Relaxed structures from a DFT study of these cases:
- solid Ti(C10H11)Cl3 (C10H11 has SMILES c1cc2c([cH-]1)C1CCC2C1); molecular crystal, 4 formula units per primitive cell
- gaseous Ti(C10H11)Cl3 (C10H11 has SMILES c1cc2c([cH-]1)C1CCC2C1); 4 formula units per primitive cell

They can include metastable forms, forms that only their symmetry keeps from distorting, and reference structures, such as a clean host or a free molecule. Many lattices were held, and may come from another functional.

The crystal (Ti(C10H11)Cl3), relaxed in rev-vdW-DF2 with the lattice free:
{"group": "Pca2_1", "cell": {"a": 12.27, "b": 8.999, "c": 10.098}, "sites": [["C", "4a", 0.0426, 0.5186, 0.5655], ["C", "4a", 0.1112, 0.5528, 0.4399], ["C", "4a", 0.1148, 0.6102, 0.662], ["C", "4a", 0.1217, 0.7191, 0.4502], ["C", "4a", 0.1236, 0.7544, 0.5877], ["C", "4a", 0.1448, 0.8502, 0.3773], ["C", "4a", 0.148, 0.9075, 0.6021], ["C", "4a", 0.1608, 0.9665, 0.4716], ["C", "4a", 0.2246, 0.4937, 0.4872], ["C", "4a", 0.2279, 0.5348, 0.6372], ["Cl", "4a", 0.0614, 0.8638, 0.9734], ["Cl", "4a", 0.108, 0.2148, 0.8225], ["Cl", "4a", 0.1179, 0.1741, 0.17], ["H", "4a", 0.0418, 0.4405, 0.0592], ["H", "4a", 0.0422, 0.3993, 0.5897], ["H", "4a", 0.0823, 0.5064, 0.3456], ["H", "4a", 0.0889, 0.6162, 0.766], ["H", "4a", 0.1454, 0.8637, 0.27], ["H", "4a", 0.152, 0.9713, 0.6935], ["H", "4a", 0.1763, 0.0824, 0.4475], ["H", "4a", 0.2041, 0.6099, 0.1614], ["H", "4a", 0.2076, 0.543, 0.931], ["H", "4a", 0.228, 0.3724, 0.473], ["H", "4a", 0.2358, 0.4348, 0.699], ["Ti", "4a", 0.0202, 0.1064, 0.9921]]}

A free molecule (10 C, 3 Cl, 11 H and 1 Ti atoms), relaxed in rev-vdW-DF2:
25
pbc="F F F"
H -2.093 0.097 -2.578
H -2.368 -0.918 -1.146
H -2.281 2.053 -1.274
H -2.56 1.084 0.189
H 0.023 1.613 -2.416
H 1.425 1.086 -1.424
H 0.114 -1.077 -2.303
H -0.232 2.532 0.104
H 0.294 -1.981 3.013
H 0.337 -2.943 0.5
H -0.012 0.692 2.923
Cl 2.774 1.585 1.225
Cl 3.164 -1.545 2.772
Cl 3.056 -1.353 -0.734
C -1.771 -0.084 -1.542
C -1.895 1.212 -0.678
C 0.331 1.047 -1.523
C -0.238 -0.397 -1.518
C -0.421 1.51 -0.246
C 0.149 -1.393 2.111
C 0.176 -1.903 0.778
C -0.009 0.024 2.063
C 0.034 -0.793 -0.092
C -0.079 0.386 0.695
Ti 2.083 -0.534 1.101
